Relaxed surfaces of LaSi (Cmcm)

Miller indices refer to the conventional cell with roughly a = 4.5 Å, b = 11.2 Å, c = 4.0 Å. A slab's termination, or an adsorbate's site, needn't be the most stable one. Unless it was free, the lattice is the bulk crystal's, which may come from another functional.

A (010) slab (4 La and 4 Si atoms, net moment 0.9 μB), relaxed in r2SCAN:
8
Lattice="4.0001 0 0 0 4.559 0 0 0 24.5715" pbc="T T F"
La 1 2.279 7.883
Si 3 0 8.679
Si 1 0 10.17
La 3 2.279 11.038
La 1 0 13.534
Si 3 2.279 14.402
Si 1 2.279 15.893
La 3 0 16.689

A (010) slab (4 La and 4 Si atoms, net moment 0.4 μB), relaxed in RPBE:
8
Lattice="4.0287 0 0 0 4.588 0 0 0 24.5509" pbc="T T F"
La 1.007 2.294 7.874
Si 3.021 0 8.652
Si 1.007 0 10.179
La 3.021 2.294 11.014
La 1.007 0 13.537
Si 3.021 2.294 14.372
Si 1.007 2.294 15.899
La 3.021 0 16.677

A (010) slab with N added as an adsorbate (8 La, 1 N and 8 Si atoms), relaxed in RPBE with the first 8 atoms held:
17
Lattice="4.0287 4.588 0 -4.0287 4.588 0 0 0 24.5509" pbc="T T F"
La 1.007 2.294 6.624
La 1.007 6.882 6.624
Si -1.007 4.588 7.4
Si 3.021 4.588 7.4
Si -3.021 4.588 8.929
Si 1.007 4.588 8.929
La -1.007 2.294 9.762
La -1.007 6.882 9.762
La -3.022 4.571 12.2
La 1.007 4.581 12.313
Si -1.009 2.259 13.099
Si -1.005 6.846 13.098
Si 1.007 2.482 14.569
Si 1.007 6.975 14.609
La -1.138 4.763 15.505
La 3.154 4.764 15.507
N 1.009 1.486 16.041
